Relaxed point defects in Ti5TaN6 (C2/m)

Each is one defect in a periodic cell, named by the atoms that it adds and removes. Nearby atoms may have rearranged, and its site needn't be the most stable one. Unless it was free, the lattice is the bulk crystal's, which may come from another functional.

B in place of one N atom (BN47Ta8Ti40), relaxed in r2SCAN:
96
Lattice="3.4917 0 -9.8411 -10.4436 0 -0.0136 5.2218 9.0484 0.0068" pbc="T T T"
Ti -6.948 0.003 -9.847
Ti -4.343 1.532 -9.848
Ti 6.105 4.532 -9.834
Ti 0.885 7.506 -9.841
B -6.096 1.53 -8.639
N -0.867 1.519 -8.622
N -3.465 3.011 -8.622
N 1.73 3.014 -8.618
N -0.849 4.525 -8.631
N 4.372 4.54 -8.622
N -3.479 6.043 -8.625
N 1.742 6.044 -8.62
N -0.867 7.518 -8.618
N 4.355 7.529 -8.614
N 1.776 9.04 -8.623
N 6.97 9.042 -8.62
Ta -5.219 0.014 -7.399
Ta 0.001 -0.001 -7.378
Ti -2.59 1.504 -7.386
Ti 2.628 1.507 -7.38
Ti -5.217 3.008 -7.393
Ti 0.003 3.017 -7.381
Ta -2.599 4.531 -7.385
Ta 2.614 4.531 -7.384
Ti 0.013 6.026 -7.379
Ti 5.233 6.033 -7.374
Ti -2.609 7.534 -7.389
Ti 2.624 7.533 -7.375
N -1.73 3.003 -6.15
N -1.751 0.001 -6.136
N -4.332 1.517 -6.144
N 0.874 1.517 -6.142
N 3.49 3.014 -6.134
N -4.351 4.533 -6.14
N 0.867 4.523 -6.134
N -1.726 6.045 -6.147
N 3.495 6.041 -6.141
N 0.893 7.512 -6.138
N 6.109 7.528 -6.139
N -1.747 9.039 -6.131
Ti -6.092 1.534 -4.916
Ti -0.875 1.535 -4.912
Ti -3.473 2.99 -4.927
Ti 1.739 2.987 -4.915
Ti -0.864 4.517 -4.934
Ti 4.358 4.531 -4.917
Ti 1.756 6.044 -4.9
Ti -3.47 6.069 -4.916
Ti -0.86 7.503 -4.92
Ti 4.36 7.519 -4.927
Ti 1.75 9.04 -4.918
Ti 6.963 9.046 -4.911
N -7.837 1.519 -3.707
N -2.614 1.52 -3.7
N -5.22 3.007 -3.705
N -0.008 3.007 -3.694
N -2.595 4.529 -3.712
N 2.631 4.509 -3.704
N -5.224 6.043 -3.703
N -0.004 6.044 -3.697
N -2.615 7.542 -3.7
N 2.609 7.522 -3.693
N 0.023 9.045 -3.71
N 5.235 9.047 -3.7
Ta -6.952 0.003 -2.476
Ti -4.337 1.504 -2.476
Ti 0.879 1.506 -2.471
Ti -6.954 3.022 -2.476
Ti -1.743 3.024 -2.467
Ta -4.349 4.519 -2.461
Ta 0.871 4.531 -2.467
Ti -1.743 6.041 -2.475
Ti 3.478 6.019 -2.466
Ti -4.352 7.538 -2.47
Ti 0.872 7.551 -2.452
Ta 3.48 9.042 -2.459
N -3.49 0.001 -1.218
N -6.075 1.518 -1.243
N -0.87 1.518 -1.241
N -3.469 3.003 -1.232
N 1.751 3.015 -1.235
N -6.107 4.524 -1.224
N -0.89 4.541 -1.228
N -3.474 6.045 -1.234
N 1.746 6.042 -1.227
N -0.865 7.532 -1.229
N 4.354 7.521 -1.226
N -3.487 9.039 -1.234
Ti -5.217 0.001 -0.01
Ti -2.621 1.537 -0.003
Ti -5.215 2.989 -0.016
Ti -0.009 2.999 -0.007
Ti -2.618 4.531 -0.005
Ti -5.224 6.054 -0.011
Ti -0.002 6.064 -0.001
Ti 2.607 7.507 0
